Relaxed surfaces of BaO6TiYAl (Cm)

Miller indices refer to the conventional cell with roughly a = 7.8 Å, b = 7.7 Å, c = 15.4 Å, beta = 90.2°. A slab's termination, or an adsorbate's site, needn't be the most stable one. Unless it was free, the lattice is the bulk crystal's, which may come from another functional.

A (110) slab (8 Al, 8 Ba, 48 O, 8 Ti and 8 Y atoms), relaxed in r2SCAN with the first 32 atoms held:
80
Lattice="5.4421 0 0 -0.0287 15.7112 0 0 0 26.6658" pbc="T T F"
O 2.983 7.661 11.705
O 2.762 0.258 11.901
Y 5.324 7.796 11.878
Ti 2.723 2.132 11.986
Al 2.696 5.898 11.957
Al 2.703 9.45 11.957
Ba 5.398 11.454 11.959
O 2.643 11.607 12.016
Ti 2.683 13.45 11.974
Ba -0.016 15.702 11.995
Y 0.087 4.123 12.076
O 2.405 4.11 12.233
O 1.022 6.206 13.011
O 4.307 2.333 13.053
O 4.11 9.41 13.285
O 1.322 13.717 13.324
O 4.043 13.659 13.342
O 1.388 9.269 13.382
O 1.606 2.076 13.586
O 3.753 5.884 13.618
O 0.252 4.106 14.393
Y 2.638 4.129 14.618
O 0.022 11.602 14.646
O 5.371 0.253 14.744
Ti 0.009 2.127 14.708
Al 5.416 5.893 14.689
Al 5.41 9.445 14.701
Ba 2.7 11.448 14.693
Ti -0.023 13.445 14.689
Ba 2.689 15.673 14.69
Y 2.772 7.757 14.758
O 5.162 7.655 14.98
O 4.307 13.691 7.951
O 1.752 2.281 8.312
O 1.555 9.258 8.277
O 3.539 5.876 8.433
Ba 2.739 11.416 8.737
Ba 2.822 0.035 8.994
O 0.145 4.171 9.018
O 0.072 11.476 9.173
O 5.407 0.39 9.26
Ti 0.235 2.21 9.285
Y 2.548 4.166 9.309
Ti 5.308 13.337 9.312
Al 5.103 5.852 9.404
Y 2.702 7.72 9.376
Al 0.182 9.479 9.41
O 5.132 7.68 9.455
O 3.761 2.501 10.351
O 1.487 5.931 10.359
O 3.934 9.694 10.363
O 1.518 13.674 10.377
O 4.155 13.565 10.7
O 1.044 2.351 10.935
O 1.212 9.396 10.873
O 4.26 5.576 10.99
O 1.598 5.881 15.626
O 3.812 2.523 15.729
O 3.971 9.632 15.836
O 1.419 13.623 15.982
O 1.045 2.326 16.299
O 4.228 5.545 16.298
O 1.25 9.44 16.32
O 4.232 13.627 16.329
Al 2.431 5.891 17.237
O 2.914 7.619 17.156
Y 5.235 7.73 17.295
Al 2.92 9.504 17.266
O 2.771 0.461 17.427
Ti 2.994 2.265 17.374
Y 0.1 4.131 17.399
Ti 2.577 13.307 17.354
O 2.677 11.451 17.499
O 2.402 4.106 17.617
Ba 0.129 0.049 17.687
Ba -0.012 11.416 17.869
O 0.876 6.083 18.196
O 4.481 2.454 18.375
O 4.263 9.364 18.456
O 1.637 13.762 18.725

A (110) slab (8 Al, 8 Ba, 48 O, 8 Ti and 8 Y atoms), relaxed in r2SCAN with the first 32 atoms held:
80
Lattice="5.4421 0 0 -0.0287 15.7112 0 0 0 26.7807" pbc="T T F"
O 2.983 7.661 11.762
Y 5.324 7.796 11.935
O 2.762 0.258 11.958
Ti 2.723 2.132 12.042
Al 2.696 5.898 12.013
Al 2.703 9.45 12.014
Ba 5.398 11.454 12.015
Ti 2.683 13.45 12.031
Y 0.087 4.123 12.133
O 2.643 11.607 12.072
Ba -0.016 15.702 12.051
O 2.405 4.11 12.29
O 4.307 2.333 13.11
O 1.022 6.206 13.068
O 4.11 9.41 13.342
O 1.388 9.269 13.439
O 1.322 13.717 13.38
O 4.043 13.659 13.399
O 1.606 2.076 13.643
O 3.753 5.884 13.675
O 0.252 4.106 14.45
Y 2.638 4.129 14.675
Al 5.416 5.893 14.745
Ba 2.7 11.448 14.75
O 0.022 11.602 14.702
Ti -0.023 13.445 14.746
Ba 2.689 15.673 14.746
O 5.371 0.253 14.801
Ti 0.009 2.127 14.765
Y 2.772 7.757 14.815
Al 5.41 9.445 14.758
O 5.162 7.655 15.037
O 4.265 13.687 8.02
O 3.857 9.368 8.236
O 1.778 2.276 8.365
O 3.608 5.888 8.513
Ba 2.736 11.454 8.764
Ba 2.828 0.033 9.068
O 0.128 4.134 9.057
O 0.047 11.488 9.22
O 5.426 0.369 9.305
Ti 0.258 2.2 9.331
Y 2.605 4.15 9.361
Y 2.873 7.743 9.412
Ti 5.303 13.357 9.367
Al 5.182 5.823 9.495
Al 5.182 9.532 9.462
O 5.26 7.647 9.592
O 3.775 2.489 10.416
O 1.515 5.84 10.414
O 1.329 9.441 10.542
O 1.502 13.694 10.459
O 4.149 13.562 10.746
O 4.029 9.689 10.789
O 1.053 2.347 10.986
O 4.28 5.589 11.057
O 1.622 5.949 15.714
O 3.81 2.512 15.777
O 1.414 9.325 15.924
O 1.415 13.62 16.042
O 1.053 2.333 16.349
O 4.227 5.525 16.335
O 4.111 9.674 16.279
O 4.214 13.637 16.375
Al 2.504 5.906 17.33
Y 5.389 7.772 17.326
Al 2.495 9.47 17.329
Ti 3.008 2.266 17.433
O 3.077 7.654 17.419
Ti 2.568 13.301 17.405
O 2.77 0.461 17.5
Y 0.124 4.14 17.452
O 2.633 11.447 17.562
Ba 0.13 0.052 17.727
O 2.43 4.105 17.668
Ba 5.416 11.431 18.136
O 0.911 6.06 18.24
O 4.5 2.453 18.425
O 1.101 9.32 18.465
O 1.592 13.73 18.776

A (001) slab (8 Al, 8 Ba, 48 O, 8 Ti and 8 Y atoms), relaxed in r2SCAN with the first 28 atoms held:
80
Lattice="5.4421 0 0 -0.0365 10.8842 0 0 0 31.5112" pbc="T T F"
Ba 5.408 0.034 13.936
Ba 2.652 2.781 13.913
Ba 5.39 5.476 13.936
Ba 2.634 8.223 13.913
O 2.715 0.128 14.203
O 5.305 2.727 14.203
O 2.696 5.57 14.203
O 5.287 8.169 14.203
O 1.541 3.888 16.025
O 1.523 9.33 16.025
Ti 2.676 0.047 16.078
Ti 5.386 2.766 16.078
Ti 2.658 5.489 16.078
Ti 5.368 8.208 16.078
O 1.017 1.186 16.28
O 4.241 4.422 16.28
O 0.998 6.628 16.28
O 4.223 9.864 16.28
O 3.749 1.687 16.438
O 3.731 7.129 16.438
Y 2.573 2.86 18.079
O 0.187 3.085 18.056
O 2.339 5.245 18.056
Y 0.022 5.402 18.069
Y 2.555 8.302 18.079
O 0.169 8.527 18.056
O 2.321 10.687 18.056
Y 0.004 10.844 18.069
O 4.054 6.841 7.675
Ba 2.749 8.091 9.024
Ba 5.268 5.6 9.145
O 2.683 0.034 9.817
Ba 5.409 0.019 9.835
Ba 2.645 2.803 9.833
O 5.372 2.783 9.817
O 2.552 5.458 9.875
O 0.007 8.266 9.881
Ti 5.369 2.835 11.647
Ti 2.627 5.561 11.644
Ti 5.38 8.156 11.646
Ti 2.647 10.867 11.646
O 1.316 1.422 11.824
O 4.04 1.398 11.832
O 3.974 4.103 11.885
O 4.023 6.835 11.858
O 4.022 9.587 11.901
O 1.294 4.113 11.958
O 1.292 6.862 11.995
O 1.26 9.615 11.962
O 4.234 1.24 19.414
O 4.214 6.606 19.531
O 1.543 7.182 19.74
Al 2.722 0.129 19.808
Al 5.358 2.772 19.849
Al 5.361 8.149 19.825
O 3.789 9.33 19.795
O 1.555 1.689 19.907
Al 2.536 5.56 19.863
O 3.652 3.96 20.025
O 0.911 4.477 20.18
O 1.068 9.8 20.237
Y 2.735 8.363 21.521
O 3.112 0.232 21.58
O 5.032 2.427 21.604
O 5.092 7.781 21.648
Y 4.952 5.4 21.698
O 2.716 6.074 21.695
Y 5.43 0.101 21.773
Y 2.74 2.631 21.863
O 0.956 4.023 23.149
O 1.489 9.54 23.102
O 1.359 1.302 23.249
O 3.615 4.339 23.243
Al 2.119 5.357 23.244
Al 2.838 0.024 23.342
Al 5.418 2.516 23.345
Al 0.186 8.332 23.268
O 4.175 9.463 23.351
O 1.017 6.761 23.639
O 4.04 1.398 23.698
